Relaxed structures from a DFT study of these cases:
- pentakis(dimethylamido)tantalum adsorbed on a full inhibitor layer of acetic acid (bound by AcOH + OH* → C2H3O2* + H2O; 3.4 per nm²) on amorphous SiO2 with 4.1 OH per nm²
- the reaction O-H* + Ta(NMe2)5 → O-Ta(NMe2)4* + HNMe2 (Ta(NMe2)5 = pentakis(dimethylamido)tantalum) at a full inhibitor layer of acetic acid (bound by AcOH + OH* → C2H3O2* + H2O; 3.4 per nm²) on amorphous SiO2 with 4.1 OH per nm²
- the reaction [C2H3O2]* + Ta(NMe2)5 → NMe2* + [C2H3O2]Ta(NMe2)4 (Ta(NMe2)5 = pentakis(dimethylamido)tantalum) at a full inhibitor layer of acetic acid (bound by AcOH + OH* → C2H3O2* + H2O; 3.4 per nm²) on amorphous SiO2 with 4.1 OH per nm²
- pentakis(dimethylamido)tantalum adsorbed on a full inhibitor layer of acetic acid (bound by AcOH + OH* → C2H3O2* + H2O; 3.4 per nm²), less one molecule per cell, on amorphous SiO2 with 4.1 OH per nm²
- the reaction O-H* + Ta(NMe2)5 → O-Ta(NMe2)4* + HNMe2 (Ta(NMe2)5 = pentakis(dimethylamido)tantalum) at a full inhibitor layer of acetic acid (bound by AcOH + OH* → C2H3O2* + H2O; 3.4 per nm²), less one molecule per cell, on amorphous SiO2 with 4.1 OH per nm²
- the reaction [C2H3O2]* + Ta(NMe2)5 → NMe2* + [C2H3O2]Ta(NMe2)4 (Ta(NMe2)5 = pentakis(dimethylamido)tantalum) at a full inhibitor layer of acetic acid (bound by AcOH + OH* → C2H3O2* + H2O; 3.4 per nm²), less one molecule per cell, on amorphous SiO2 with 4.1 OH per nm²

They can include metastable forms and reference structures, such as a clean host or a free molecule. Learned potentials proposed many of the starting structures, and made any amorphous part.

A slab (C18H45N4O65Si29Ta), relaxed in r2SCAN+rVV10 with the first 34 atoms held:
162
Lattice="12.0481 0 0 -0.1842 12.0409 0 0 0 30" pbc="T T F"
H 6.495 8.504 6
H 1.397 2.37 6.221
H 5.891 4.253 6.189
H 11.44 11.547 6.236
O 0.269 11.591 6.618
O 0.771 2.226 6.933
O 8.161 3.645 7.092
H 10.633 4.226 7.212
Si 6.606 3.958 7.436
Si 6.571 8.685 7.449
Si 0.771 0.764 7.654
O 7.192 10.182 7.744
H 2.94 4.14 7.884
Si 9.444 3.98 8.027
O 5.941 2.668 8.148
O 7.549 7.546 8.092
O 5.076 8.57 8.086
O 2.237 0.405 8.21
O 6.488 5.182 8.481
O 9.145 0.083 8.704
O 11.695 0.874 8.784
O 9.067 5.368 8.81
O 3.884 10.753 8.875
O 9.703 2.679 8.951
Si 7.654 6.183 8.968
Si 7.948 10.878 9.001
Si 3.326 0.06 9.346
Si 10.2 1.178 9.301
Si 4.285 9.267 9.312
O 8.806 9.659 9.647
O 2.968 8.441 9.835
O 6.863 11.426 10.101
O 5.329 9.28 10.562
O 2.308 11.819 10.685
Si 3.009 4.313 9.322
O 3.026 5.906 9.456
O 4.471 1.165 9.658
Si 5.345 2.522 9.652
O 4.37 3.751 9.987
O 1.791 3.613 10.126
O 7.377 6.385 10.565
Si 2.829 7.026 10.575
O 6.526 2.653 10.766
O 10.318 1.098 10.911
O 1.374 6.775 11.247
Si 9.198 9.465 11.217
O 11.737 3.284 11.521
O 10.687 9.997 11.474
Si 1.306 3.339 11.649
O 4.1 7.047 11.598
O 9.045 3.203 11.685
Si 7.111 11.48 11.705
O 8.997 7.964 11.763
Si 10.452 2.397 11.882
Si 7.609 2.491 11.943
Si 4.95 8.415 11.921
Si 7.677 7.042 12.021
Si 1.981 0.314 12.12
O 7.858 0.899 12.106
O 8.224 10.403 12.086
O 1.974 1.951 12.187
O 0.274 11.874 12.268
O 6.39 7.941 12.477
O 1.69 4.606 12.611
Si 1.157 6.149 12.743
O 5.868 11.166 12.686
Si 11.391 10.671 12.76
O 3.973 9.276 12.876
O 2.703 11.605 13.22
O 7.971 6.022 13.263
O 11.681 6.158 13.341
O 10.664 1.941 13.415
O 7.172 2.964 13.443
O 0.183 9.457 13.401
O 1.906 7.301 13.627
O 10.314 11.354 13.799
H 4.385 6.313 14.039
Si 3.333 10.304 13.959
Si 1.129 8.54 14.346
Si 5.874 11.342 14.315
Si 10.215 0.783 14.432
H 5.857 5.381 14.399
O 6.124 0.877 14.569
Si 7.297 1.938 14.699
H 4.568 2.938 14.68
C 5.165 6.13 14.778
O 8.7 1.159 14.869
Si 8.181 6.379 14.876
Si 11.249 6.578 14.862
O 9.705 6.968 14.945
O 2.248 9.549 14.903
O 7.202 10.564 14.896
O 4.478 10.881 14.922
O 1.071 0.788 15.15
O 7.116 7.619 15.144
C 5.773 7.454 15.151
O 1.684 5.149 15.398
O 0.102 7.834 15.393
O 5.067 8.385 15.438
H 4.666 5.75 15.669
H 9.587 10.155 15.721
C 4.505 2.89 15.769
O 10.999 0.819 15.885
O 11.554 5.32 15.909
H 4.31 1.846 16.019
C 0.285 0.661 16.054
O 6.937 2.786 16.055
H 3.696 3.53 16.108
O 7.962 5.36 16.07
C 0.781 4.947 16.174
C 7.584 10.729 16.194
H 9.335 3.475 16.307
C 5.783 3.338 16.396
H 8.643 8.94 16.545
C 8.852 10.01 16.511
O 6.943 11.403 16.96
O 5.796 4.212 17.247
C 9.54 3.113 17.312
H 9.189 2.075 17.399
H 10.629 3.084 17.441
H 0.797 3.2 17.364
C 0.628 0.303 17.464
C 0.958 4.272 17.496
H 4.076 7.083 17.484
H 5.666 8.873 17.47
H 9.229 10.344 17.475
H 1.699 0.386 17.625
H 0.136 11.309 17.636
H 10.372 6.052 17.688
H 1.98 4.424 17.836
Ta 7.508 5.447 18.123
H 10.489 7.784 18.06
H 7.295 8.624 18.115
H 0.066 0.921 18.165
H 0.24 4.632 18.229
N 6.065 6.922 18.175
C 6.251 8.363 18.239
N 8.928 3.965 18.303
C 4.637 6.669 18.334
H 4.427 5.605 18.412
C 10.195 6.799 18.455
N 8.804 6.786 18.861
H 7.011 2.656 19.212
H 4.252 7.167 19.234
H 5.912 8.757 19.211
H 10.855 6.585 19.31
C 9.488 3.631 19.6
H 10.576 3.8 19.611
H 9.335 2.569 19.848
H 5.379 2.974 19.828
N 6.653 4.653 19.776
H 8.929 8.68 19.799
C 6.444 3.228 19.945
C 8.623 7.645 20.012
H 7.587 7.663 20.337
H 9.042 4.235 20.389
H 5.986 6.437 20.669
C 5.965 5.363 20.834
H 9.24 7.29 20.849
H 6.742 2.899 20.95
H 4.913 5.051 20.913
H 6.433 5.155 21.808

A slab (C10H22O65Si29), relaxed in r2SCAN+rVV10 with the first 34 atoms held:
126
Lattice="12.0481 0 0 -0.1842 12.0409 0 0 0 27.5" pbc="T T F"
H 6.495 8.504 6
H 1.397 2.37 6.221
H 5.891 4.253 6.189
H 11.44 11.547 6.235
O 0.269 11.591 6.618
O 0.771 2.226 6.933
O 8.161 3.645 7.092
H 10.633 4.226 7.212
Si 6.606 3.958 7.436
Si 6.571 8.685 7.449
Si 0.771 0.764 7.654
O 7.192 10.182 7.743
H 2.94 4.14 7.884
Si 9.444 3.98 8.027
O 5.941 2.668 8.148
O 7.549 7.546 8.092
O 5.076 8.57 8.086
O 2.237 0.405 8.21
O 6.488 5.182 8.481
O 9.145 0.083 8.704
O 11.695 0.874 8.784
O 9.067 5.368 8.81
O 3.884 10.753 8.875
O 9.703 2.679 8.951
Si 7.654 6.183 8.968
Si 7.948 10.878 9
Si 3.326 0.06 9.347
Si 10.2 1.178 9.301
Si 4.285 9.267 9.312
O 8.806 9.659 9.647
O 2.968 8.441 9.835
O 6.863 11.426 10.101
O 5.329 9.28 10.562
O 2.308 11.819 10.685
Si 3.003 4.296 9.328
O 3.001 5.891 9.472
O 4.473 1.163 9.659
Si 5.353 2.52 9.656
O 4.374 3.748 9.988
O 1.794 3.573 10.131
O 7.308 6.457 10.52
Si 2.843 7.024 10.583
O 6.543 2.646 10.761
O 10.337 1.104 10.908
Si 9.199 9.476 11.215
O 1.409 6.785 11.303
O 10.686 9.996 11.487
O 11.745 3.281 11.57
O 4.133 7.038 11.584
Si 1.319 3.31 11.662
O 9.006 7.965 11.738
Si 7.107 11.485 11.711
O 9.048 3.179 11.762
Si 10.464 2.373 11.922
Si 4.972 8.403 11.923
Si 7.601 2.466 11.964
Si 7.667 7.079 11.959
Si 1.999 0.288 12.134
O 7.905 0.884 12.071
O 8.192 10.375 12.092
O 1.972 1.92 12.211
O 0.307 11.818 12.299
O 6.408 7.955 12.523
O 1.758 4.572 12.606
O 5.877 11.263 12.745
Si 1.219 6.103 12.777
Si 11.421 10.617 12.783
O 4.007 9.244 12.905
O 7.974 5.924 13.036
O 2.758 11.594 13.225
O 10.737 1.832 13.418
O 7.052 2.867 13.444
O 11.752 6.072 13.386
O 0.233 9.378 13.361
O 1.956 7.227 13.706
O 10.342 11.255 13.845
H 5.625 4.962 13.994
Si 3.351 10.285 13.967
Si 10.23 0.703 14.436
H 4.999 6.54 14.439
Si 1.151 8.489 14.356
Si 5.887 11.38 14.383
Si 8.544 5.716 14.531
O 9.188 4.242 14.618
O 6.125 0.881 14.803
O 8.698 1.073 14.789
Si 7.331 1.943 14.757
C 5.187 5.531 14.814
Si 11.285 6.516 14.888
O 9.704 6.819 14.861
O 2.278 9.501 14.904
O 7.159 10.484 14.932
O 4.528 10.757 14.957
H 4.244 5.092 15.13
O 0.976 0.295 15.23
O 0.086 7.816 15.392
H 9.393 3.911 15.521
O 1.581 4.93 15.47
O 7.41 5.992 15.672
H 9.431 9.573 15.71
O 10.948 0.769 15.929
O 11.491 5.314 16.013
C 6.123 5.623 15.975
C 0.186 0.395 16.135
O 7.166 2.829 16.123
C 0.631 4.683 16.172
C 7.606 10.543 16.22
H 8.223 8.528 16.42
C 8.663 9.526 16.483
O 7.168 11.335 17.015
O 9.156 3.207 17.082
O 5.825 5.46 17.124
C 7.976 2.954 17.199
H 1.493 3.075 17.25
H 11.735 3.11 17.245
C 0.604 3.698 17.29
H 9.087 9.678 17.471
C 0.471 0.097 17.57
H 1.543 0.074 17.74
H -0.129 11.153 17.795
H 12.024 0.813 18.223
H 0.585 4.245 18.235
H 6.853 1.759 18.513
C 7.252 2.775 18.482
H 6.409 3.467 18.502
H 7.919 2.952 19.32

A slab (C20H52N5O65Si29Ta), relaxed in r2SCAN+rVV10 with the first 34 atoms held:
172
Lattice="12.0481 0 0 -0.1842 12.0409 0 0 0 30" pbc="T T F"
H 6.495 8.504 6
H 1.397 2.37 6.221
H 5.891 4.253 6.189
H 11.44 11.547 6.236
O 0.269 11.591 6.618
O 0.771 2.226 6.933
O 8.161 3.645 7.092
H 10.633 4.226 7.212
Si 6.606 3.958 7.436
Si 6.571 8.685 7.449
Si 0.771 0.764 7.654
O 7.192 10.182 7.744
H 2.94 4.14 7.884
Si 9.444 3.98 8.027
O 5.941 2.668 8.148
O 7.549 7.546 8.092
O 5.076 8.57 8.086
O 2.237 0.405 8.21
O 6.488 5.182 8.481
O 9.145 0.083 8.704
O 11.695 0.874 8.784
O 9.067 5.368 8.81
O 3.884 10.753 8.875
O 9.703 2.679 8.951
Si 7.654 6.183 8.968
Si 7.948 10.878 9.001
Si 3.326 0.06 9.346
Si 10.2 1.178 9.301
Si 4.285 9.267 9.312
O 8.806 9.659 9.647
O 2.968 8.441 9.835
O 6.863 11.426 10.101
O 5.329 9.28 10.562
O 2.308 11.819 10.685
Si 2.996 4.296 9.331
O 2.972 5.889 9.486
O 4.471 1.166 9.66
Si 5.351 2.523 9.657
O 4.372 3.753 9.985
O 1.793 3.564 10.134
O 7.295 6.479 10.504
Si 2.84 7.029 10.594
O 6.531 2.643 10.777
O 10.34 1.104 10.908
Si 9.202 9.479 11.212
O 1.415 6.808 11.339
O 10.687 10.01 11.473
O 11.745 3.28 11.578
O 4.14 7.033 11.581
Si 1.318 3.309 11.667
O 9.018 7.968 11.728
Si 7.108 11.484 11.712
O 9.044 3.174 11.757
Si 10.46 2.374 11.922
Si 7.685 7.069 11.947
Si 4.989 8.39 11.923
Si 7.6 2.463 11.973
Si 2.009 0.291 12.136
O 7.907 0.881 12.079
O 8.193 10.375 12.092
O 1.977 1.921 12.216
O 0.321 11.814 12.312
O 6.425 7.941 12.523
O 1.756 4.573 12.609
Si 1.218 6.099 12.8
Si 11.431 10.608 12.772
O 5.882 11.268 12.756
O 8.047 5.874 12.948
O 4.017 9.231 12.906
O 2.781 11.599 13.217
O 0.24 9.357 13.328
O 10.729 1.826 13.418
O 11.754 6.067 13.415
O 7.068 2.849 13.467
O 1.956 7.202 13.758
O 10.363 11.246 13.848
Si 3.358 10.28 13.955
H 5.85 5.203 14.079
Si 10.245 0.693 14.437
Si 1.142 8.488 14.356
Si 5.892 11.366 14.393
O 9.264 4.263 14.546
Si 8.523 5.712 14.491
O 6.149 0.859 14.847
O 8.716 1.052 14.825
Si 7.351 1.928 14.775
Si 11.262 6.528 14.904
O 9.682 6.826 14.876
O 2.26 9.522 14.888
O 7.184 10.48 14.924
H 5.227 6.575 15.006
O 4.531 10.74 14.961
C 5.845 5.672 15.062
O 1.032 0.403 15.213
H 9.451 3.926 15.445
O 0.057 7.844 15.392
O 1.478 4.715 15.517
N 7.197 5.995 15.488
H 5.371 4.978 15.766
O 10.981 0.744 15.925
H 8.807 8.776 15.872
C 0.231 0.406 16.113
O 11.456 5.367 16.072
H 9.643 10.289 16.113
O 7.182 2.792 16.166
C 0.504 4.589 16.22
C 7.543 10.464 16.235
H 3.745 7.786 16.287
C 8.798 9.691 16.462
H 3.251 3.465 16.679
H 2.16 7.15 16.738
H 3.578 6.104 16.797
C 7.273 6.531 16.832
H 6.704 7.469 16.909
O 9.206 3.219 17.03
C 3.23 7.114 16.986
H 8.309 6.738 17.105
O 6.904 11.037 17.083
C 8.032 2.968 17.195
H 11.429 3.099 17.23
H 1.166 2.909 17.33
H 4.828 2.946 17.296
C 0.337 3.607 17.328
C 0.52 0.015 17.527
H 8.917 9.482 17.523
C 3.815 3.215 17.582
H 6.845 5.84 17.565
H -0.122 11.08 17.711
H 1.409 11.98 17.679
H 3.628 9.567 17.848
H 3.321 2.369 18.06
H 0.067 0.721 18.223
H 1.985 9.042 18.243
H 0.332 4.148 18.276
N 3.451 7.52 18.352
C 7.373 2.853 18.523
C 3.794 4.402 18.489
C 3.045 8.912 18.51
H 6.864 1.889 18.591
H 6.612 3.634 18.614
O 4.855 5.103 18.651
H 5.686 8.647 18.713
O 2.752 4.768 19.093
H 8.11 2.957 19.314
H 1.019 6.808 19.44
H 3.184 9.252 19.538
H 7.206 8.354 19.575
C 6.149 8.629 19.696
Ta 3.94 6.529 20.048
H 6.124 9.644 20.114
C 0.99 7.086 20.494
N 5.473 7.682 20.577
H 0.498 8.064 20.586
H 5.655 3.473 20.968
H 6.439 5.061 20.964
H 0.364 6.353 21.023
N 2.33 7.127 21.044
N 4.391 5.105 21.436
C 5.685 4.455 21.468
H 3.308 3.294 21.599
H 7.178 7.475 21.809
C 6.106 7.705 21.887
C 3.404 4.273 22.094
H 2.426 4.751 22.074
H 6.022 8.704 22.336
C 2.339 7.549 22.428
H 6.013 4.279 22.502
H 1.943 8.569 22.529
H 5.643 6.98 22.553
H 3.352 7.535 22.83
H 3.687 4.082 23.139
H 1.717 6.892 23.055

A slab (C10H25NO63Si29), relaxed in r2SCAN+rVV10 with the first 34 atoms held:
128
Lattice="12.0481 0 0 -0.1842 12.0409 0 0 0 30" pbc="T T F"
H 6.495 8.504 6
H 1.397 2.37 6.221
H 5.891 4.253 6.189
H 11.44 11.547 6.235
O 0.269 11.591 6.618
O 0.771 2.226 6.933
O 8.161 3.645 7.092
H 10.633 4.226 7.212
Si 6.606 3.958 7.436
Si 6.571 8.685 7.449
Si 0.771 0.764 7.654
O 7.192 10.182 7.744
H 2.94 4.14 7.884
Si 9.444 3.98 8.027
O 5.941 2.668 8.148
O 7.549 7.546 8.092
O 5.076 8.57 8.086
O 2.237 0.405 8.21
O 6.488 5.182 8.481
O 9.145 0.083 8.704
O 11.695 0.874 8.784
O 9.067 5.368 8.81
O 3.884 10.753 8.875
O 9.703 2.679 8.951
Si 7.654 6.183 8.968
Si 7.948 10.878 9.001
Si 3.326 0.06 9.346
Si 10.2 1.178 9.301
Si 4.285 9.267 9.312
O 8.806 9.659 9.647
O 2.968 8.441 9.835
O 6.863 11.426 10.101
O 5.329 9.28 10.562
O 2.308 11.819 10.685
Si 3.001 4.296 9.329
O 2.988 5.89 9.477
O 4.471 1.165 9.661
Si 5.351 2.522 9.655
O 4.374 3.752 9.987
O 1.797 3.565 10.133
O 7.306 6.464 10.514
Si 2.84 7.026 10.586
O 6.538 2.647 10.764
O 10.336 1.104 10.908
Si 9.196 9.477 11.216
O 1.406 6.791 11.312
O 10.684 9.996 11.486
O 11.745 3.28 11.568
O 4.132 7.036 11.584
Si 1.318 3.307 11.663
O 9.009 7.968 11.738
Si 7.107 11.492 11.71
O 9.047 3.181 11.759
Si 10.461 2.377 11.918
Si 4.98 8.394 11.924
Si 7.6 2.474 11.966
Si 7.677 7.069 11.958
Si 2 0.286 12.134
O 7.904 0.89 12.077
O 8.19 10.381 12.092
O 1.969 1.917 12.217
O 0.308 11.815 12.302
O 6.416 7.943 12.522
O 1.751 4.57 12.608
O 5.872 11.279 12.742
Si 1.214 6.1 12.783
Si 11.422 10.613 12.781
O 4.017 9.24 12.907
O 8.014 5.896 12.998
O 2.756 11.587 13.224
O 10.735 1.835 13.416
O 7.058 2.876 13.449
O 11.749 6.067 13.399
O 0.23 9.376 13.366
O 1.952 7.22 13.716
O 10.344 11.255 13.844
Si 3.353 10.277 13.964
H 5.728 5.589 14.123
Si 10.23 0.704 14.43
Si 1.147 8.483 14.361
Si 5.88 11.391 14.377
Si 8.505 5.715 14.532
O 9.225 4.254 14.603
O 6.13 0.887 14.818
O 8.7 1.069 14.798
Si 7.338 1.95 14.755
Si 11.276 6.507 14.9
O 9.696 6.799 14.906
O 2.278 9.496 14.905
O 7.163 10.499 14.914
O 4.526 10.763 14.957
O 0.982 0.288 15.236
C 5.811 5.819 15.184
H 5.213 6.716 15.386
O 0.081 7.812 15.4
H 9.437 3.934 15.501
O 1.589 4.906 15.496
N 7.201 6.032 15.561
H 5.372 4.985 15.745
H 9.598 9.94 15.835
O 10.95 0.762 15.925
O 11.499 5.312 16.034
H 8.496 8.607 16.01
C 0.183 0.376 16.133
O 7.203 2.812 16.145
C 0.627 4.659 16.179
C 7.596 10.524 16.2
C 8.738 9.59 16.412
C 7.378 6.234 16.984
O 7.097 11.236 17.037
O 9.193 3.165 17.114
C 8.032 2.838 17.209
H 1.454 3.007 17.224
H 11.7 3.052 17.172
H 8.434 6.352 17.233
C 0.568 3.635 17.264
H 6.845 7.132 17.321
H 8.987 9.534 17.468
C 0.455 0.052 17.566
H 6.983 5.386 17.564
H 1.341 12.012 17.731
H 11.847 11.132 17.79
H 0.003 0.793 18.223
H 0.521 4.147 18.229
H 7.144 1.36 18.401
C 7.357 2.431 18.473
H 6.4 2.943 18.567
H 7.996 2.631 19.328

A molecule (C10H27N4O2Ta), relaxed in r2SCAN+rVV10:
44
C10H27N4O2Ta
C -2.397 -1.553 -2.899
C -1.575 -0.976 -1.794
O -0.333 -1.281 -1.71
O -2.059 -0.202 -0.931
H -2.476 -2.633 -2.756
H -1.897 -1.393 -3.854
H -3.391 -1.114 -2.91
Ta 0.055 -0.029 0.021
C 1.109 1.232 -2.558
N 0.297 1.431 -1.376
C -0.652 2.505 -1.594
H 0.495 0.961 -3.431
H 1.832 0.431 -2.403
H 1.656 2.149 -2.821
H -1.255 2.67 -0.702
H -1.339 2.278 -2.424
H -0.132 3.439 -1.85
C -0.214 -1.775 2.45
N -0.335 -1.779 0.999
C -0.756 -3.092 0.566
H 0.103 -0.8 2.819
H 0.522 -2.52 2.787
H -1.171 -2.03 2.929
H -0.085 -3.871 0.959
H -0.755 -3.168 -0.519
H -1.764 -3.331 0.936
C 2.952 1.014 0.146
N 2.021 -0.085 0.356
C 2.762 -1.246 0.835
H 2.435 1.887 -0.245
H 3.744 0.729 -0.56
H 3.445 1.284 1.09
H 3.538 -1.53 0.113
H 3.268 -1.022 1.784
H 2.096 -2.093 0.978
C -2.086 1.06 1.884
N -0.732 1.172 1.382
C -0.034 2.31 1.943
H -2.575 0.178 1.475
H -2.087 0.989 2.98
H -2.685 1.94 1.609
H -0.567 3.247 1.727
H 0.048 2.222 3.035
H 0.972 2.392 1.532

A slab (C18H50N5O64Si29Ta), relaxed in r2SCAN+rVV10 with the first 34 atoms held:
167
Lattice="12.0481 0 0 -0.1842 12.0409 0 0 0 30" pbc="T T F"
H 6.495 8.504 6
H 1.397 2.37 6.221
H 5.891 4.253 6.189
H 11.44 11.547 6.236
O 0.269 11.591 6.618
O 0.771 2.226 6.933
O 8.161 3.645 7.092
H 10.633 4.226 7.212
Si 6.606 3.958 7.436
Si 6.571 8.685 7.449
Si 0.771 0.764 7.654
O 7.192 10.182 7.744
H 2.94 4.14 7.884
Si 9.444 3.98 8.027
O 5.941 2.668 8.148
O 7.549 7.546 8.092
O 5.076 8.57 8.086
O 2.237 0.405 8.21
O 6.488 5.182 8.481
O 9.145 0.083 8.704
O 11.695 0.874 8.784
O 9.067 5.368 8.81
O 3.884 10.753 8.875
O 9.703 2.679 8.951
Si 7.654 6.183 8.968
Si 7.948 10.878 9.001
Si 3.326 0.06 9.346
Si 10.2 1.178 9.301
Si 4.285 9.267 9.312
O 8.806 9.659 9.647
O 2.968 8.441 9.835
O 6.863 11.426 10.101
O 5.329 9.28 10.562
O 2.308 11.819 10.685
Si 3.002 4.296 9.328
O 3.015 5.891 9.47
O 4.474 1.161 9.661
Si 5.355 2.518 9.66
O 4.369 3.742 9.99
O 1.786 3.579 10.126
O 7.302 6.466 10.515
Si 2.848 7.022 10.58
O 6.529 2.644 10.785
O 10.349 1.104 10.903
Si 9.192 9.48 11.218
O 1.415 6.775 11.295
O 10.673 10.015 11.492
O 11.738 3.283 11.582
O 4.134 7.043 11.589
Si 1.309 3.314 11.657
O 9.011 7.966 11.737
Si 7.107 11.492 11.714
O 9.045 3.175 11.761
Si 10.459 2.363 11.931
Si 4.975 8.406 11.922
O 7.939 0.878 12.043
Si 7.606 2.453 11.976
Si 7.671 7.082 11.952
Si 1.992 0.292 12.126
O 8.168 10.36 12.097
O 1.962 1.921 12.204
O 0.311 11.811 12.338
O 6.413 7.957 12.523
O 1.771 4.567 12.602
Si 1.235 6.099 12.774
Si 11.422 10.596 12.798
O 5.881 11.332 12.769
O 4.017 9.267 12.896
O 7.986 5.914 13.01
O 2.731 11.617 13.246
O 0.233 9.34 13.336
O 10.73 1.796 13.41
O 11.767 6.061 13.374
O 7.066 2.811 13.475
O 1.974 7.229 13.693
H 5.636 4.902 13.821
O 10.394 11.229 13.895
Si 3.34 10.292 13.958
H 5.156 6.54 14.238
Si 1.15 8.473 14.353
Si 5.879 11.392 14.411
Si 10.28 0.68 14.487
O 9.265 4.179 14.472
Si 8.58 5.639 14.481
C 5.221 5.519 14.619
O 8.711 0.99 14.776
Si 7.391 1.908 14.797
O 6.172 0.862 14.935
H 4.226 5.18 14.898
Si 11.315 6.469 14.891
O 9.723 6.732 14.882
O 2.259 9.515 14.885
O 7.138 10.447 14.914
O 4.495 10.801 14.947
H 9.634 3.848 15.311
O 1.66 5.011 15.445
O 0.093 7.783 15.388
O 7.428 5.81 15.626
C 6.096 5.524 15.828
O 11.086 0.806 15.88
H 9.421 9.822 15.894
O 11.55 5.238 15.983
H 8.46 8.361 15.965
C 0.732 4.679 16.142
O 7.315 2.827 16.165
C 7.349 10.129 16.213
C 8.59 9.346 16.416
H 10.681 1.43 16.498
H 0.58 2.668 16.719
H 4.737 7.794 16.717
O 9.435 2.979 16.89
O 5.712 5.357 16.948
H 4.282 9.501 16.897
C 8.239 3.091 17.108
O 6.559 10.469 17.069
H 4.445 0.613 17.206
C 0.783 3.63 17.199
C 4.247 8.529 17.379
H 3.192 8.222 17.454
H 8.783 9.236 17.477
H 1.787 3.59 17.614
H 8.223 0.682 17.944
H 2.677 11.044 17.867
H 0.032 3.796 17.967
H 5.921 0.883 18.142
C 4.862 0.639 18.226
H 7.6 4.681 18.297
H 6.909 7.264 18.331
H 8.816 11.186 18.328
C 7.674 3.593 18.381
H 6.666 3.221 18.541
H 8.674 7.311 18.527
N 4.861 8.588 18.683
C 8.534 0.022 18.776
H 4.351 1.461 18.756
H 4.814 6.477 18.904
C 3.084 11.078 18.89
N 4.496 11.412 18.896
C 7.709 7.474 19.038
H 8.342 3.342 19.201
H 9.317 0.562 19.329
C 4.552 7.392 19.449
H 2.91 10.109 19.358
H 2.498 11.834 19.437
Ta 5.966 10.094 19.492
N 7.603 8.817 19.571
N 7.262 11.691 19.638
H 3.473 7.345 19.668
H 9.714 9.047 19.678
H 7.664 6.719 19.842
H 6.76 1.611 20.131
C 8.814 9.115 20.315
H 5.086 7.384 20.4
C 7.152 0.696 20.598
H 8.766 10.114 20.746
H 8.967 8.394 21.133
H 8.059 0.979 21.154
H 6.41 0.361 21.32
N 5.428 9.916 21.394
H 3.958 11.419 21.359
H 6.758 8.358 21.869
C 4.371 10.678 22.039
C 6.005 8.982 22.345
H 3.561 10.016 22.376
H 5.228 8.33 22.769
H 4.755 11.197 22.929
H 6.473 9.515 23.185
